Relaxed structures: I4/mmm Y2BiO2(001) on F-43m SiGe(110)

3 cells of Y2BiO2(001) on 2 of SiGe(110), with [010] along [1-10]; the film is strained by +1.4% and −4.4% in the plane and +1.1% along its normal. The learned potential PET-MAD placed the film on the substrate, for up to three pairs of terminations. DFT then relaxed up to 6 Å on each side of the interface, with the rest of the substrate held and the rest of the film rigid, and the same atoms of each slab alone.

The interface (6 Bi, 24 Ge, 4 H, 12 O, 24 Si and 12 Y atoms), relaxed in r2SCAN+rVV10:
82
Lattice="3.9106 0 0 0 11.061 0 0 0 50.4" pbc="T T F"
H 0.014 0.519 6.892
H 1.962 3.64 6.862
H 0.014 6.05 6.892
H 1.962 9.171 6.862
Si 0.007 1.399 8.099
Ge 1.963 2.748 8.114
Si 0.007 6.929 8.099
Ge 1.963 8.278 8.114
Ge 0.007 0.002 10.034
Si 1.961 4.153 10.033
Ge 0.007 5.533 10.034
Si 1.961 9.684 10.033
Si 0.003 1.384 11.987
Ge 1.959 2.766 11.989
Si 0.003 6.914 11.987
Ge 1.959 8.297 11.989
Ge 0 0 13.943
Si 1.955 4.148 13.943
Ge 0 5.53 13.943
Si 1.955 9.678 13.943
Si 0 1.383 15.898
Ge 1.955 2.765 15.898
Si 0 6.913 15.898
Ge 1.955 8.296 15.898
Ge 0 0 17.853
Si 1.955 4.148 17.853
Ge 0 5.53 17.853
Si 1.955 9.678 17.853
Si 0 1.383 19.809
Ge 1.955 2.765 19.809
Si 0 6.913 19.809
Ge 1.955 8.296 19.809
Ge 0 0 21.764
Si 1.955 4.148 21.764
Ge 0 5.53 21.764
Si 1.955 9.678 21.764
Si 0 1.383 23.719
Ge 1.955 2.765 23.719
Si 0 6.913 23.719
Ge 1.955 8.296 23.719
Ge 3.91 0.015 25.712
Si 1.954 4.12 25.669
Ge 3.91 5.505 25.682
Si 1.955 9.682 25.67
Ge 1.954 2.725 27.629
Si 3.909 6.895 27.621
Ge 1.954 8.281 27.626
Si 3.909 1.329 27.738
Si 1.953 4.357 29.361
Si 1.953 9.487 29.669
Ge 3.908 0.01 29.751
Ge 3.908 5.698 29.78
Y 1.95 7.105 31.991
Y 1.95 3.343 32.135
Y 1.951 10.718 32.209
O 3.905 3.356 33.116
O 3.906 7.065 33.077
O 1.95 5.22 33.193
O 1.95 1.534 33.325
O 1.95 8.847 33.314
O 3.906 10.713 33.279
Y 3.906 5.238 34.278
Y 3.906 1.523 34.4
Y 3.906 8.839 34.384
Bi 1.95 3.347 36.611
Bi 1.95 7.034 36.611
Bi 1.95 10.721 36.611
Y 3.9 1.506 38.836
Y 3.9 5.192 38.836
Y 3.9 8.88 38.836
O 1.947 1.504 39.887
O 1.947 5.191 39.887
O 1.947 8.878 39.887
O 3.902 3.348 40.001
O 3.902 7.035 40.001
O 3.902 10.722 40.001
Y 1.946 3.346 41.092
Y 1.946 7.033 41.092
Y 1.946 10.72 41.092
Bi 3.905 1.501 43.554
Bi 3.905 5.188 43.554
Bi 3.905 8.874 43.554

The strained slab of I4/mmm Y2BiO2(001) alone (6 Bi, 12 O and 12 Y atoms), relaxed in r2SCAN+rVV10:
30
Lattice="3.9106 0 0 0 11.061 0 0 0 25.6" pbc="T T F"
Y 1.948 3.217 7.166
Y 1.948 6.904 7.166
Y 1.948 10.591 7.166
O 3.904 3.217 8.104
O 3.904 6.904 8.104
O 3.904 10.591 8.104
O 1.949 1.372 8.239
O 1.949 5.059 8.239
O 1.949 8.746 8.239
Y 3.904 1.374 9.412
Y 3.904 5.061 9.412
Y 3.904 8.748 9.412
Bi 1.948 3.214 11.49
Bi 1.948 6.901 11.49
Bi 1.948 10.588 11.49
Y 3.898 1.373 13.716
Y 3.898 5.059 13.716
Y 3.898 8.746 13.716
O 1.945 1.371 14.767
O 1.945 5.058 14.767
O 1.945 8.745 14.767
O 3.9 3.215 14.88
O 3.9 6.902 14.88
O 3.9 10.589 14.88
Y 1.944 3.213 15.972
Y 1.944 6.901 15.972
Y 1.944 10.588 15.972
Bi 3.903 1.368 18.434
Bi 3.903 5.054 18.434
Bi 3.903 8.742 18.434

The interface (6 Bi, 24 Ge, 4 H, 12 O, 24 Si and 12 Y atoms), relaxed in r2SCAN+rVV10:
82
Lattice="3.9106 0 0 0 11.061 0 0 0 50.4" pbc="T T F"
H 0.014 0.519 7.232
H 1.962 3.64 7.202
H 0.014 6.05 7.232
H 1.962 9.171 7.202
Si 0.007 1.399 8.439
Si 0.007 6.929 8.439
Ge 1.963 2.748 8.454
Ge 1.963 8.278 8.454
Ge 0.007 0.002 10.374
Si 1.961 4.153 10.373
Ge 0.007 5.533 10.374
Si 1.961 9.684 10.373
Si 0.003 1.384 12.327
Ge 1.959 2.766 12.329
Si 0.003 6.914 12.327
Ge 1.959 8.297 12.329
Ge 0 0 14.283
Si 1.955 4.148 14.283
Ge 0 5.53 14.283
Si 1.955 9.678 14.283
Si 0 1.383 16.238
Ge 1.955 2.765 16.238
Si 0 6.913 16.238
Ge 1.955 8.296 16.238
Ge 0 0 18.193
Si 1.955 4.148 18.193
Ge 0 5.53 18.193
Si 1.955 9.678 18.193
Si 0 1.383 20.149
Ge 1.955 2.765 20.149
Si 0 6.913 20.149
Ge 1.955 8.296 20.149
Ge 0 0 22.104
Si 1.955 4.148 22.104
Ge 0 5.53 22.104
Si 1.955 9.678 22.104
Si 0 1.383 24.059
Ge 1.955 2.765 24.059
Si 0 6.913 24.059
Ge 1.955 8.296 24.059
Ge 3.903 5.466 25.98
Si 1.964 9.733 25.988
Ge 0.009 0.053 26.05
Si 1.949 4.09 26.055
Si 0 6.92 27.843
Ge 1.941 8.259 27.836
Si 0.008 1.371 28.088
Ge 1.959 2.781 28.109
Si 2.003 4.392 29.917
Ge 0.015 5.795 29.929
Si 1.975 9.404 29.911
Ge 3.893 10.804 29.875
Bi 2.84 7.689 31.902
Bi 3.025 0.511 32.342
Bi 2.693 3.6 32.349
Y 0.907 5.737 34.375
Y 0.899 9.488 34.401
Y 0.9 2.079 34.59
O 2.854 5.773 35.409
O 2.862 9.454 35.443
O 0.902 7.606 35.513
O 2.857 2.084 35.615
O 0.913 0.2 35.673
O 0.893 3.973 35.657
Y 2.858 7.608 36.625
Y 2.853 3.974 36.738
Y 2.864 0.198 36.753
Bi 0.903 2.082 38.863
Bi 0.903 5.769 38.863
Bi 0.903 9.456 38.863
Y 2.859 0.24 40.94
Y 2.859 3.927 40.94
Y 2.859 7.614 40.94
O 0.905 0.24 42.114
O 0.905 3.927 42.114
O 0.905 7.614 42.114
O 2.861 2.085 42.248
O 2.861 5.772 42.248
O 2.861 9.459 42.248
Y 0.905 2.085 43.187
Y 0.905 5.772 43.187
Y 0.905 9.459 43.187

The strained slab of I4/mmm Y2BiO2(001) alone (6 Bi, 12 O and 12 Y atoms), relaxed in r2SCAN+rVV10:
30
Lattice="3.9106 0 0 0 11.061 0 0 0 25.6" pbc="T T F"
Bi 2.871 0.236 7.165
Bi 2.871 3.921 7.165
Bi 2.87 7.608 7.166
Y 0.91 2.08 9.623
Y 0.909 5.767 9.623
Y 0.91 9.454 9.622
O 2.866 2.08 10.712
O 2.866 5.767 10.712
O 2.866 9.454 10.712
O 0.91 0.236 10.822
O 0.91 3.923 10.822
O 0.91 7.61 10.822
Y 2.866 0.236 11.87
Y 2.865 3.924 11.87
Y 2.866 7.611 11.87
Bi 0.91 2.08 14.108
Bi 0.91 5.767 14.108
Bi 0.91 9.454 14.108
Y 2.865 0.238 16.185
Y 2.865 3.925 16.185
Y 2.865 7.612 16.185
O 0.912 0.237 17.358
O 0.912 3.924 17.358
O 0.912 7.611 17.358
O 2.867 2.082 17.493
O 2.867 5.769 17.493
O 2.867 9.456 17.493
Y 0.911 2.082 18.432
Y 0.911 5.769 18.432
Y 0.911 9.456 18.432
